Relaxed structures from a DFT study of Hf on In's site next to a vacancy of O in InGaZnO4 (P2/m)

They can include metastable forms and reference structures, such as a clean host or a free molecule. Learned potentials proposed many of the starting structures, and made any amorphous part.

A periodic cell (Ga24HfIn23O95Zn24, charge +1), relaxed in HSE06:
167
Lattice="-6.6269 -7.6318 8.5523 -6.6422 7.5823 -8.6074 -3.3892 -9.5682 -8.6349" pbc="T T T"
Ga -8.374 -2.907 -14.772
O -9.963 -1.945 -14.836
O -13.348 -5.806 -12.823
O -6.722 -5.765 -12.81
O -8.324 -2.94 -12.809
O -9.982 -0.036 -12.83
O -10.004 -5.759 -12.687
O -11.663 -2.95 -12.732
O -8.302 2.807 -12.652
In -9.989 -1.979 -11.812
In -11.684 -4.832 -11.687
In -8.362 -4.818 -11.662
In -6.689 -1.966 -11.653
In -8.342 0.889 -11.657
O -11.704 -6.755 -10.701
O -6.715 -3.877 -10.661
O -8.395 -1.038 -10.677
O -8.375 -6.723 -10.563
O -10.025 -3.835 -10.563
Zn -11.689 -6.748 -8.71
Zn -5.045 -6.719 -8.659
Zn -6.684 -3.862 -8.678
Zn -8.315 -0.996 -8.702
Ga -6.734 -9.585 -8.593
Ga -15.006 -6.772 -8.644
Ga -8.385 -6.728 -8.619
Ga -10.031 -3.887 -8.63
Ga -5.01 -1.008 -8.587
Ga -6.67 1.854 -8.579
Ga -8.323 4.705 -8.561
O -13.396 -7.771 -8.535
O -6.775 -7.698 -8.386
O -8.414 -4.842 -8.433
O -6.688 3.74 -8.437
O -9.983 -7.653 -8.317
O -11.632 -4.803 -8.323
O -4.966 -4.769 -8.279
O -10.101 -1.964 -8.344
O -6.619 -1.92 -8.294
O -8.278 0.936 -8.295
O -13.401 -9.643 -6.545
O -6.753 -9.618 -6.472
O -15.015 -6.783 -6.543
O -8.411 -6.741 -6.463
O -10.037 -3.916 -6.473
O -8.345 4.687 -6.466
O -9.985 -9.559 -6.389
O -11.623 -6.701 -6.355
O -4.95 -6.671 -6.358
O -3.383 -3.85 -6.422
O -5.022 -1.024 -6.425
O -6.704 1.856 -6.431
O -4.927 4.789 -6.352
O -13.249 -3.834 -6.337
O -6.615 -3.817 -6.339
O -8.233 -0.955 -6.347
O -9.915 1.881 -6.314
Ga -8.366 -10.538 -6.189
Ga -10.002 -7.674 -6.165
Ga -3.348 -7.667 -6.184
Ga -4.988 -4.779 -6.16
Zn -9.914 -1.982 -6.188
Zn -11.703 -10.538 -6.094
Zn -5.019 -10.513 -6.13
Zn -13.327 -7.721 -6.098
Zn -6.692 -7.661 -6.114
Ga -11.642 -4.82 -6.146
Zn -8.323 -4.818 -6.057
Ga -6.626 -1.936 -6.129
Ga -8.293 0.923 -6.123
Zn -4.989 0.924 -6.053
Zn -3.321 -1.926 -5.979
Zn -6.628 3.794 -6.036
O -11.665 -1.068 -5.827
O -8.376 -10.542 -4.242
O -9.992 -7.688 -4.216
O -11.636 -4.805 -4.193
O -4.996 -4.775 -4.212
O -6.637 -1.939 -4.186
O -8.324 0.9 -4.175
O -10.014 -13.437 -4.08
O -11.646 -10.53 -4.113
O -13.298 -7.685 -4.112
O -6.661 -7.647 -4.126
O -8.284 -4.818 -4.069
O -13.34 -1.963 -4.136
O -9.848 -2.001 -4.134
O -4.972 0.945 -4.067
O -3.255 -1.877 -3.999
O -11.649 0.907 -4.038
Hf -11.532 -1.088 -3.555
In -6.699 -9.586 -3.185
In -5.002 -6.681 -3.165
In -11.675 -12.447 -3.116
In -8.366 -12.443 -3.11
In -10 -9.586 -3.088
In -11.645 -6.742 -3.112
In -8.315 -6.737 -3.078
In -6.641 -3.856 -3.073
In -3.33 -3.82 -3.055
In -4.972 -0.973 -3.058
In -6.639 1.885 -3.066
In -3.342 1.902 -3.054
In -13.308 -3.893 -3.043
In -9.945 -3.908 -3.047
In -8.258 -0.997 -3.037
In -9.961 1.872 -3.048
In -1.64 -0.907 -2.881
O -11.631 -2.772 -2.211
O -11.747 -14.34 -2.09
O -6.72 -11.459 -2.093
O -8.317 -8.656 -2.087
O -5.005 -8.609 -2.077
O -10.001 -5.807 -2.079
O -3.389 -5.759 -2.065
O -5.012 -2.898 -2.065
O -10.088 -0.139 -2.095
O -6.651 -0.028 -2.054
O -8.356 -14.335 -1.984
O -10.002 -11.489 -1.989
O -11.646 -8.632 -1.982
O -13.284 -5.789 -1.977
O -6.623 -5.784 -1.953
O -8.301 -2.912 -1.975
O -1.677 -2.888 -1.894
O -3.365 0.015 -1.896
Ga -4.995 -8.603 -0.243
Zn -11.636 -2.851 -0.174
Zn -6.679 -11.453 -0.109
Zn -8.3 -8.619 -0.093
Zn -9.978 -5.76 -0.084
Zn -3.339 -5.738 -0.089
Zn -5.001 -2.893 -0.079
Ga -10.034 -0.075 -0.103
Zn -6.661 -0.026 -0.063
Ga -9.995 -11.48 -0.044
Ga -6.671 -5.769 -0.012
Ga -8.329 -2.906 -0.02
O -10.018 -9.603 0.144
O -8.408 -1.016 0.092
O -9.961 -15.327 0.21
O -8.386 -12.456 0.159
O -11.693 -6.759 0.181
O -6.717 -3.888 0.169
O -9.95 -3.804 0.223
O -1.692 -0.968 0.178
O -11.676 -0.913 0.203
O -5.05 -6.807 0.271
O -8.266 -6.688 0.279
O -3.293 -3.81 0.327
O -4.949 -0.957 0.326
O -6.503 -9.478 0.389
O -6.693 -5.768 2.133
O -8.349 -2.906 2.111
O -8.237 -8.57 2.238
O -9.897 -5.697 2.221
O -4.935 -2.857 2.28
Ga -6.649 -9.547 2.449
Ga -9.954 -3.816 2.441
Zn -8.324 -12.43 2.518
Ga -8.293 -6.684 2.464
Zn -4.991 -6.657 2.498
Ga -3.312 -3.811 2.472
Zn -6.653 -3.836 2.572
O -8.311 -6.688 4.399
In -6.677 -5.774 5.642
Zn -6.653 -7.611 8.031

A periodic cell (Ga24HfIn23O95Zn24, charge +3), relaxed in HSE06:
167
Lattice="-6.6269 -7.6318 8.5523 -6.6422 7.5823 -8.6074 -3.3892 -9.5682 -8.6349" pbc="T T T"
O -9.898 -1.986 -14.977
Ga -8.369 -2.946 -14.551
O -6.708 -5.745 -12.789
O -9.972 -0.092 -12.836
O -9.987 -5.736 -12.668
O -11.632 -2.901 -12.727
O -8.333 -2.929 -12.692
O -8.341 2.745 -12.665
In -11.656 -4.776 -11.679
In -10.003 -1.967 -11.701
In -8.353 -4.835 -11.59
In -8.362 0.863 -11.629
In -6.678 -1.962 -11.525
O -11.719 -6.731 -10.737
O -6.707 -3.898 -10.604
O -8.406 -1.032 -10.609
O -8.359 -6.739 -10.546
O -10.024 -3.825 -10.517
O -6.691 1.818 -10.497
Ga -14.985 -6.794 -8.705
Zn -11.681 -6.75 -8.736
Zn -5.033 -6.739 -8.683
Ga -6.724 -9.583 -8.61
O -13.377 -7.818 -8.641
Ga -8.388 -6.736 -8.596
Ga -10.039 -3.871 -8.582
Zn -6.691 -3.881 -8.624
Zn -8.353 -0.991 -8.643
Ga -6.676 1.863 -8.553
Ga -8.317 4.705 -8.586
Ga -5.015 -0.994 -8.542
O -6.765 -7.7 -8.395
O -8.438 -4.847 -8.398
O -6.678 3.751 -8.442
Ga -13.353 -9.62 -8.3
O -9.991 -7.661 -8.337
O -11.619 -4.819 -8.305
O -4.966 -4.803 -8.289
O -10.131 -1.947 -8.294
O -6.647 -1.912 -8.268
O -8.299 0.946 -8.232
O -14.976 -6.831 -6.558
O -6.737 -9.624 -6.483
O -8.42 -6.756 -6.463
O -8.323 4.709 -6.491
O -13.398 -9.646 -6.403
O -9.994 -9.56 -6.39
O -11.634 -6.719 -6.359
O -4.928 -6.709 -6.353
O -13.277 -3.881 -6.401
O -10.06 -3.876 -6.411
O -3.382 -3.889 -6.444
O -6.613 -3.847 -6.369
O -5.037 -1.008 -6.449
O -6.713 1.869 -6.396
O -8.262 -0.963 -6.259
O -4.917 4.819 -6.332
Ga -8.36 -10.519 -6.193
Ga -3.321 -7.681 -6.179
Ga -4.988 -4.816 -6.174
Ga -6.627 -1.959 -6.18
O -9.92 1.911 -6.222
Zn -5.014 -10.512 -6.108
Ga -10.01 -7.679 -6.146
Zn -6.687 -7.668 -6.121
Ga -11.657 -4.831 -6.149
Zn -8.339 -4.823 -6.06
Zn -9.972 -1.948 -6.097
Ga -8.305 0.933 -6.134
Zn -11.631 -10.564 -5.957
Zn -13.317 -7.66 -5.959
Zn -3.349 -1.952 -6.041
Zn -4.985 0.939 -6.047
Zn -6.626 3.807 -6.022
O -11.774 -1.081 -5.809
O -6.689 -13.245 -4.272
O -8.383 -10.506 -4.243
O -10.012 -7.682 -4.2
O -11.667 -4.819 -4.199
O -5.013 -4.806 -4.226
O -6.581 -1.996 -4.238
O -9.999 -13.382 -4.118
O -6.681 -7.638 -4.132
O -8.313 -4.786 -4.073
O -3.341 -1.936 -4.059
O -8.343 0.894 -4.131
O -4.969 0.943 -4.06
O -11.657 -10.518 -4.029
O -13.297 -7.707 -4.029
O -9.941 -1.809 -3.965
O -11.477 0.856 -3.968
Hf -11.862 -1.142 -3.597
In -6.707 -9.564 -3.182
In -5.013 -6.702 -3.188
In -8.149 -1.056 -3.216
In -9.927 2.057 -3.25
In -11.666 -12.455 -3.071
In -8.369 -12.384 -3.107
In -11.643 -6.731 -3.064
In -8.334 -6.716 -3.084
In -9.977 -3.867 -3.061
In -6.64 -3.889 -3.065
In -3.364 -3.86 -3.077
In -4.973 -0.983 -3.057
In -6.622 1.898 -3.05
In -3.321 1.899 -3.073
In -9.998 -9.565 -3.044
In -13.363 -3.961 -3.048
In -1.764 -0.986 -2.992
O -11.706 -2.799 -2.265
O -11.688 -14.394 -2.12
O -8.327 -14.332 -2.054
O -6.706 -11.435 -2.091
O -8.323 -8.629 -2.076
O -5.026 -8.592 -2.051
O -10.006 -5.767 -2.075
O -3.415 -5.787 -2.066
O -5.022 -2.911 -2.062
O -6.677 -0.049 -2.096
O -9.997 -11.486 -1.975
O -6.63 -5.789 -1.952
O -8.3 -2.882 -2.005
O -11.639 -8.615 -1.927
O -1.718 -2.908 -1.919
O -3.347 0.004 -1.924
Ga -5.019 -8.592 -0.217
Zn -11.62 -2.865 -0.215
Zn -13.227 -0.082 -0.227
Zn -6.678 -11.48 -0.107
Zn -8.33 -8.602 -0.092
Zn -9.979 -5.743 -0.081
Zn -3.353 -5.74 -0.107
Zn -5.005 -2.88 -0.079
Zn -6.653 -0.02 -0.094
Ga -9.993 -11.506 -0.031
Ga -6.673 -5.758 -0.018
Ga -8.34 -2.884 -0.05
O -8.416 -0.979 0.005
O -11.493 -0.935 -0.008
O -8.383 -12.497 0.128
O -1.693 -0.974 0.146
O -9.938 -15.312 0.186
O -10.03 -9.621 0.16
O -11.695 -6.734 0.204
O -6.735 -3.879 0.177
O -9.944 -3.791 0.222
O -5.054 -6.794 0.302
O -8.264 -6.664 0.302
O -3.29 -3.82 0.334
O -4.947 -0.933 0.298
O -6.531 -9.484 0.372
O -8.358 -2.858 2.098
O -8.285 -8.565 2.204
O -6.678 -5.764 2.186
O -9.892 -5.675 2.246
O -4.941 -2.827 2.236
Ga -6.727 -9.594 2.366
Ga -8.294 -6.68 2.447
Ga -3.308 -3.766 2.411
Zn -8.332 -12.472 2.504
Zn -4.979 -6.665 2.501
Ga -9.942 -3.801 2.456
Zn -6.655 -3.813 2.525
O -6.871 -9.688 4.354
O -8.285 -6.718 4.393
In -6.63 -5.723 5.52
O -6.568 -7.76 6.338

A periodic cell (Ga24HfIn23O95Zn24, charge +2, net moment 1 μB), relaxed in HSE06:
167
Lattice="-6.6269 -7.6318 8.5523 -6.6422 7.5823 -8.6074 -3.3892 -9.5682 -8.6349" pbc="T T T"
O -9.927 -1.969 -14.94
Ga -8.361 -2.937 -14.647
O -13.331 -5.779 -12.838
O -6.698 -5.758 -12.792
O -9.984 -0.073 -12.826
O -9.984 -5.738 -12.681
O -11.645 -2.926 -12.726
O -8.328 -2.923 -12.749
O -8.341 2.762 -12.654
In -11.667 -4.811 -11.687
In -9.999 -1.976 -11.736
In -8.351 -4.825 -11.629
In -6.683 -1.962 -11.57
In -8.363 0.873 -11.622
O -11.681 -6.729 -10.706
O -8.351 -6.727 -10.553
O -6.708 -3.892 -10.63
O -8.406 -1.039 -10.63
O -10.019 -3.829 -10.537
Ga -15.001 -6.785 -8.682
Zn -11.668 -6.744 -8.721
Zn -5.037 -6.732 -8.681
Zn -8.345 -0.994 -8.653
Ga -6.721 -9.586 -8.611
O -13.381 -7.783 -8.583
Ga -8.378 -6.728 -8.607
Ga -10.037 -3.873 -8.603
Zn -6.693 -3.867 -8.645
Ga -5.025 -1.002 -8.563
Ga -6.664 1.868 -8.563
Ga -8.325 4.705 -8.586
O -6.682 3.763 -8.459
Ga -13.338 -9.609 -8.361
O -6.764 -7.703 -8.399
O -8.429 -4.842 -8.407
O -9.976 -7.654 -8.312
O -11.623 -4.809 -8.311
O -4.976 -4.794 -8.289
O -10.135 -1.955 -8.316
O -6.639 -1.918 -8.29
O -8.281 0.948 -8.279
O -6.734 -9.618 -6.477
O -14.995 -6.814 -6.543
O -8.405 -6.745 -6.46
O -6.692 1.877 -6.453
O -8.334 4.694 -6.476
O -13.373 -9.628 -6.431
O -9.976 -9.559 -6.382
O -11.625 -6.709 -6.355
O -13.279 -3.876 -6.396
O -10.055 -3.889 -6.437
O -3.39 -3.881 -6.441
O -5.056 -1.012 -6.436
O -4.94 -6.69 -6.348
O -6.617 -3.822 -6.349
O -8.27 -0.955 -6.34
O -9.918 1.895 -6.325
O -4.917 4.796 -6.313
Ga -8.349 -10.529 -6.189
Ga -9.998 -7.674 -6.155
Ga -3.336 -7.671 -6.166
Ga -11.654 -4.823 -6.152
Ga -4.998 -4.799 -6.165
Ga -8.29 0.938 -6.159
Zn -5.018 -10.521 -6.107
Zn -6.686 -7.665 -6.113
Zn -8.336 -4.814 -6.064
Zn -9.964 -1.956 -6.122
Ga -6.653 -1.938 -6.139
Zn -4.985 0.936 -6.055
Zn -11.633 -10.56 -5.992
Zn -13.319 -7.66 -5.989
Zn -3.361 -1.946 -6.039
Zn -6.625 3.803 -6.029
O -11.769 -1.079 -5.839
O -8.372 -10.528 -4.24
O -10.005 -7.683 -4.208
O -11.67 -4.81 -4.202
O -5.024 -4.788 -4.218
O -6.675 -1.937 -4.197
O -8.273 0.94 -4.21
O -10.003 -13.386 -4.12
O -11.65 -10.524 -4.054
O -6.678 -7.642 -4.125
O -8.314 -4.791 -4.078
O -3.348 -1.926 -4.057
O -4.955 0.949 -4.07
O -13.303 -7.692 -4.047
O -9.946 -1.883 -4.049
O -11.539 0.891 -4.048
Hf -11.814 -1.113 -3.617
In -6.705 -9.575 -3.18
In -5.021 -6.688 -3.172
In -11.664 -12.455 -3.083
In -8.353 -12.426 -3.115
In -9.995 -9.577 -3.063
In -11.643 -6.732 -3.081
In -8.332 -6.715 -3.086
In -9.979 -3.863 -3.075
In -6.668 -3.85 -3.075
In -3.371 -3.85 -3.066
In -8.269 -0.967 -3.081
In -5.003 -0.976 -3.074
In -9.911 1.913 -3.108
In -6.614 1.9 -3.066
In -3.32 1.896 -3.063
In -13.352 -3.939 -3.044
In -1.754 -0.981 -2.994
O -11.69 -2.771 -2.25
O -11.686 -14.392 -2.116
O -6.711 -11.452 -2.096
O -8.326 -8.636 -2.083
O -5.025 -8.601 -2.063
O -10.01 -5.767 -2.086
O -3.418 -5.776 -2.057
O -5.036 -2.899 -2.07
O -6.647 -0.019 -2.069
O -8.348 -14.351 -2.023
O -9.992 -11.494 -1.982
O -11.639 -8.623 -1.953
O -13.302 -5.8 -1.958
O -6.64 -5.774 -1.958
O -8.326 -2.888 -1.981
O -1.716 -2.895 -1.923
O -3.343 -0.001 -1.922
Ga -5.022 -8.599 -0.229
Zn -11.619 -2.862 -0.22
Zn -13.23 -0.078 -0.23
Zn -6.683 -11.481 -0.113
Zn -8.334 -8.607 -0.101
Zn -9.979 -5.748 -0.093
Zn -3.349 -5.734 -0.082
Zn -5.002 -2.883 -0.087
Zn -6.636 -0.014 -0.083
Ga -10.001 -11.502 -0.04
Ga -6.678 -5.76 -0.024
Ga -8.339 -2.897 -0.036
O -8.392 -12.486 0.138
O -8.39 -0.993 0.058
O -9.951 -15.313 0.208
O -10.038 -9.619 0.158
O -11.685 -6.748 0.182
O -6.726 -3.879 0.179
O -9.951 -3.799 0.234
O -1.691 -0.976 0.158
O -11.526 -0.947 0.184
O -5.067 -6.802 0.279
O -8.271 -6.673 0.285
O -3.293 -3.803 0.317
O -4.936 -0.944 0.314
O -6.539 -9.489 0.362
O -8.355 -2.875 2.103
O -8.288 -8.569 2.204
O -6.693 -5.763 2.158
O -9.89 -5.687 2.239
O -4.925 -2.841 2.263
Ga -6.721 -9.589 2.367
Ga -8.296 -6.686 2.447
Zn -8.339 -12.459 2.518
Zn -4.983 -6.658 2.48
Ga -9.943 -3.813 2.454
Zn -6.648 -3.819 2.525
Ga -3.306 -3.797 2.453
O -6.843 -9.664 4.363
O -8.285 -6.721 4.394
In -6.63 -5.727 5.517
O -6.544 -7.759 6.356

A periodic cell (Ga24HfIn23O95Zn24, charge +1), relaxed in HSE06:
167
Lattice="-6.6269 -7.6318 8.5523 -6.6422 7.5823 -8.6074 -3.3892 -9.5682 -8.6349" pbc="T T T"
O -9.934 -1.966 -14.926
Ga -8.348 -2.927 -14.686
O -13.331 -5.858 -12.793
O -6.698 -5.767 -12.795
O -8.323 -2.92 -12.771
O -9.996 -0.07 -12.821
O -9.976 -5.735 -12.688
O -11.649 -2.948 -12.721
O -8.343 2.775 -12.647
In -11.681 -4.849 -11.692
In -10 -1.985 -11.747
In -8.351 -4.823 -11.642
In -6.683 -1.962 -11.593
In -8.363 0.876 -11.625
O -11.654 -6.728 -10.68
O -8.346 -6.724 -10.555
O -6.704 -3.893 -10.647
O -8.405 -1.04 -10.643
O -10.017 -3.835 -10.543
Zn -11.653 -6.736 -8.709
Zn -5.039 -6.728 -8.68
Zn -6.692 -3.857 -8.657
Zn -8.336 -0.993 -8.657
Ga -6.715 -9.591 -8.611
Ga -8.37 -6.726 -8.614
Ga -10.034 -3.874 -8.611
Ga -5.034 -1.008 -8.582
Ga -6.655 1.872 -8.573
O -13.379 -7.75 -8.516
O -6.683 3.773 -8.474
Ga -13.326 -9.601 -8.442
O -6.76 -7.707 -8.398
O -8.42 -4.841 -8.414
O -9.962 -7.651 -8.289
O -11.625 -4.801 -8.306
O -4.983 -4.79 -8.286
O -10.134 -1.958 -8.329
O -6.634 -1.922 -8.325
O -8.268 0.951 -8.307
O -13.364 -9.623 -6.466
O -6.726 -9.617 -6.465
O -15.012 -6.799 -6.527
O -8.39 -6.737 -6.454
O -10.047 -3.897 -6.455
O -6.668 1.889 -6.498
O -8.344 4.676 -6.46
O -9.955 -9.56 -6.368
O -13.279 -3.871 -6.39
O -3.398 -3.874 -6.436
O -5.076 -1.016 -6.426
O -8.269 -0.95 -6.387
O -9.913 1.887 -6.378
O -11.612 -6.704 -6.347
O -4.949 -6.677 -6.34
O -6.621 -3.8 -6.335
O -4.915 4.793 -6.312
Ga -8.335 -10.54 -6.182
Ga -9.984 -7.671 -6.157
Ga -3.348 -7.668 -6.159
Ga -11.65 -4.818 -6.155
Ga -5.007 -4.786 -6.153
Ga -8.271 0.947 -6.16
Zn -5.015 -10.533 -6.103
Zn -6.683 -7.666 -6.104
Zn -8.331 -4.807 -6.061
Zn -9.953 -1.96 -6.13
Ga -6.674 -1.921 -6.078
Zn -4.987 0.932 -6.057
Zn -11.637 -10.556 -6.031
Zn -13.318 -7.665 -6.024
Zn -3.374 -1.94 -6.035
Zn -6.621 3.803 -6.032
O -11.76 -1.074 -5.86
O -8.206 0.981 -4.266
O -8.36 -10.549 -4.234
O -9.994 -7.685 -4.21
O -11.671 -4.809 -4.207
O -5.035 -4.776 -4.209
O -6.738 -1.901 -4.155
O -10.001 -13.391 -4.118
O -11.647 -10.528 -4.078
O -13.307 -7.688 -4.068
O -6.676 -7.648 -4.116
O -8.312 -4.795 -4.075
O -9.957 -1.937 -4.096
O -3.36 -1.919 -4.053
O -11.594 0.912 -4.095
O -4.943 0.95 -4.076
Hf -11.773 -1.088 -3.625
In -6.702 -9.587 -3.174
In -5.027 -6.679 -3.162
In -11.662 -12.455 -3.097
In -8.334 -12.47 -3.109
In -9.989 -9.591 -3.082
In -11.643 -6.733 -3.098
In -8.33 -6.715 -3.08
In -9.98 -3.859 -3.083
In -6.693 -3.812 -3.072
In -3.378 -3.842 -3.054
In -5.037 -0.973 -3.079
In -6.618 1.895 -3.086
In -3.322 1.892 -3.055
In -13.345 -3.923 -3.044
In -1.751 -0.978 -3
In -8.417 -0.865 -2.914
In -9.897 1.729 -2.937
O -11.685 -2.765 -2.242
O -11.686 -14.39 -2.114
O -6.711 -11.463 -2.09
O -8.328 -8.645 -2.087
O -5.026 -8.606 -2.065
O -10.013 -5.766 -2.093
O -3.418 -5.775 -2.055
O -5.044 -2.893 -2.068
O -8.36 -14.371 -1.989
O -9.99 -11.502 -1.986
O -11.633 -8.629 -1.977
O -13.293 -5.795 -1.971
O -6.647 -5.763 -1.957
O -8.348 -2.887 -1.954
O -6.627 -0.002 -2.044
O -1.716 -2.885 -1.929
O -3.34 -0.005 -1.917
Ga -5.023 -8.603 -0.23
Zn -11.616 -2.856 -0.226
Zn -13.23 -0.077 -0.235
Ga -8.37 -14.359 -0.05
Zn -6.686 -11.48 -0.11
Zn -8.337 -8.613 -0.104
Zn -9.98 -5.752 -0.101
Zn -3.343 -5.73 -0.07
Zn -4.993 -2.889 -0.085
Zn -6.615 -0.011 -0.072
Ga -10.009 -11.499 -0.045
Ga -6.68 -5.762 -0.023
Ga -8.336 -2.907 -0.017
Ga -1.689 -2.881 0.02
O -8.4 -12.475 0.149
O -8.36 -1.004 0.122
O -9.961 -15.314 0.229
O -10.046 -9.617 0.158
O -11.678 -6.76 0.162
O -6.718 -3.881 0.185
O -9.955 -3.804 0.249
O -1.687 -0.981 0.174
O -11.529 -0.944 0.22
O -5.072 -6.805 0.267
O -8.275 -6.68 0.272
O -3.292 -3.797 0.295
O -4.922 -0.955 0.333
O -6.543 -9.489 0.361
O -6.704 -5.765 2.139
O -8.35 -2.894 2.115
O -8.291 -8.572 2.207
O -9.892 -5.697 2.232
O -4.908 -2.857 2.284
Ga -6.714 -9.582 2.375
Ga -8.299 -6.689 2.448
Zn -8.344 -12.447 2.527
Zn -4.983 -6.65 2.474
Ga -9.947 -3.821 2.451
Zn -6.639 -3.826 2.529
Ga -3.3 -3.826 2.516
O -6.82 -9.645 4.368
O -8.292 -6.719 4.392
In -6.63 -5.731 5.517
O -6.544 -7.757 6.366

A periodic cell (Ga24HfIn23O95Zn24, charge +2, net moment 1 μB), relaxed in HSE06:
167
Lattice="-6.6269 -7.6318 8.5523 -6.6422 7.5823 -8.6074 -3.3892 -9.5682 -8.6349" pbc="T T T"
O -9.959 -1.944 -14.978
Ga -8.338 -2.924 -14.726
O -13.344 -5.798 -12.828
O -6.717 -5.761 -12.806
O -8.352 -2.921 -12.801
O -9.983 -0.072 -12.819
O -10.009 -5.755 -12.684
O -11.641 -2.938 -12.711
O -8.308 2.797 -12.653
In -11.682 -4.836 -11.676
In -8.366 -4.823 -11.661
In -9.989 -1.984 -11.73
In -6.688 -1.954 -11.64
In -8.337 0.888 -11.643
O -11.708 -6.76 -10.7
O -6.725 -3.871 -10.667
O -8.388 -1.032 -10.655
O -8.374 -6.726 -10.565
O -10.025 -3.846 -10.546
Zn -11.691 -6.749 -8.708
Zn -5.057 -6.704 -8.686
Zn -6.691 -3.86 -8.681
Zn -8.314 -0.991 -8.678
Ga -6.739 -9.583 -8.62
O -13.406 -7.774 -8.558
Ga -8.386 -6.731 -8.621
Ga -10.034 -3.896 -8.611
Ga -5.013 -1.005 -8.584
Ga -6.669 1.855 -8.575
Ga -8.326 4.69 -8.585
Zn -3.415 -9.568 -8.542
O -6.689 3.744 -8.451
O -6.769 -7.702 -8.412
O -8.413 -4.847 -8.431
O -9.985 -7.652 -8.32
O -11.643 -4.804 -8.316
O -4.973 -4.77 -8.292
O -10.107 -1.966 -8.342
O -6.619 -1.923 -8.298
O -8.281 0.945 -8.29
O -13.397 -9.632 -6.533
O -6.734 -9.621 -6.49
O -15.017 -6.789 -6.545
O -8.402 -6.752 -6.472
O -10.037 -3.925 -6.478
O -8.342 4.698 -6.478
O -9.976 -9.559 -6.395
O -11.627 -6.704 -6.358
O -4.947 -6.678 -6.358
O -3.385 -3.871 -6.437
O -8.234 -0.952 -6.358
O -5.034 -1.019 -6.433
O -6.705 1.863 -6.433
O -13.25 -3.829 -6.317
O -6.615 -3.821 -6.343
O -9.923 1.881 -6.299
O -4.926 4.783 -6.332
Ga -8.357 -10.53 -6.199
Ga -10.001 -7.674 -6.171
Ga -4.994 -4.785 -6.167
Zn -9.906 -1.991 -6.198
Zn -11.696 -10.53 -6.096
Zn -5.043 -10.532 -6.063
Zn -13.326 -7.717 -6.087
Zn -6.688 -7.666 -6.117
Ga -3.345 -7.636 -6.128
Ga -11.645 -4.824 -6.145
Zn -8.32 -4.826 -6.064
Ga -6.631 -1.94 -6.135
Ga -8.294 0.926 -6.124
Zn -4.991 0.926 -6.054
Zn -3.337 -1.94 -6.034
Zn -6.63 3.795 -6.031
O -11.659 -1.075 -5.82
O -8.363 -10.524 -4.251
O -9.993 -7.685 -4.222
O -11.636 -4.806 -4.193
O -5.004 -4.793 -4.217
O -6.647 -1.947 -4.192
O -8.329 0.897 -4.177
O -10.015 -13.363 -4.126
O -11.653 -10.511 -4.115
O -13.303 -7.681 -4.103
O -6.657 -7.654 -4.128
O -8.282 -4.827 -4.077
O -9.827 -2.019 -4.15
O -4.973 0.943 -4.068
O -3.315 -1.917 -4.047
O -11.687 0.891 -4.005
Hf -11.499 -1.113 -3.565
In -6.698 -9.579 -3.176
In -5.011 -6.689 -3.159
In -11.684 -12.42 -3.124
In -8.355 -12.414 -3.122
In -10 -9.578 -3.096
In -11.644 -6.742 -3.109
In -8.316 -6.741 -3.087
In -9.938 -3.922 -3.053
In -6.647 -3.862 -3.079
In -3.351 -3.846 -3.067
In -4.998 -0.981 -3.072
In -9.961 1.873 -3.055
In -6.642 1.884 -3.068
In -3.346 1.904 -3.056
In -13.309 -3.899 -3.049
In -8.254 -1.002 -3.039
In -1.731 -0.967 -2.989
O -11.626 -2.773 -2.224
O -11.727 -14.342 -2.12
O -6.712 -11.45 -2.093
O -8.32 -8.654 -2.085
O -5.014 -8.605 -2.058
O -9.996 -5.813 -2.079
O -3.396 -5.775 -2.067
O -5.018 -2.905 -2.07
O -10.089 -0.147 -2.112
O -6.653 -0.028 -2.058
O -8.366 -14.323 -2.016
O -10.001 -11.48 -1.993
O -11.641 -8.629 -1.976
O -13.283 -5.787 -1.974
O -8.305 -2.919 -1.972
O -6.629 -5.787 -1.95
O -1.69 -2.886 -1.922
O -3.353 0.001 -1.927
Ga -5.002 -8.601 -0.223
Zn -11.623 -2.887 -0.192
Ga -8.357 -14.343 -0.064
Zn -6.679 -11.448 -0.109
Zn -8.303 -8.62 -0.101
Zn -9.973 -5.773 -0.087
Zn -3.344 -5.744 -0.09
Zn -4.996 -2.892 -0.086
Ga -10.012 -0.073 -0.121
Zn -6.658 -0.023 -0.066
Ga -9.997 -11.485 -0.049
Ga -6.67 -5.769 -0.016
Ga -8.333 -2.907 -0.02
O -8.4 -1.014 0.085
O -1.707 -0.983 0.121
O -9.967 -15.277 0.163
O -8.38 -12.455 0.15
O -10.017 -9.603 0.162
O -11.69 -6.754 0.186
O -6.716 -3.891 0.185
O -9.946 -3.823 0.234
O -11.61 -0.965 0.2
O -5.055 -6.804 0.283
O -8.26 -6.693 0.301
O -3.29 -3.818 0.319
O -4.943 -0.952 0.31
O -6.512 -9.476 0.401
O -8.358 -2.892 2.101
O -6.69 -5.763 2.164
O -8.239 -8.573 2.271
O -9.886 -5.706 2.25
O -4.92 -2.845 2.263
Ga -6.649 -9.544 2.449
Ga -9.949 -3.823 2.442
Zn -8.321 -12.432 2.516
Ga -8.285 -6.689 2.455
Zn -4.993 -6.661 2.502
Zn -6.649 -3.813 2.519
Ga -3.308 -3.809 2.467
O -8.281 -6.706 4.429
O -6.701 -9.523 4.498
In -6.673 -5.664 5.534
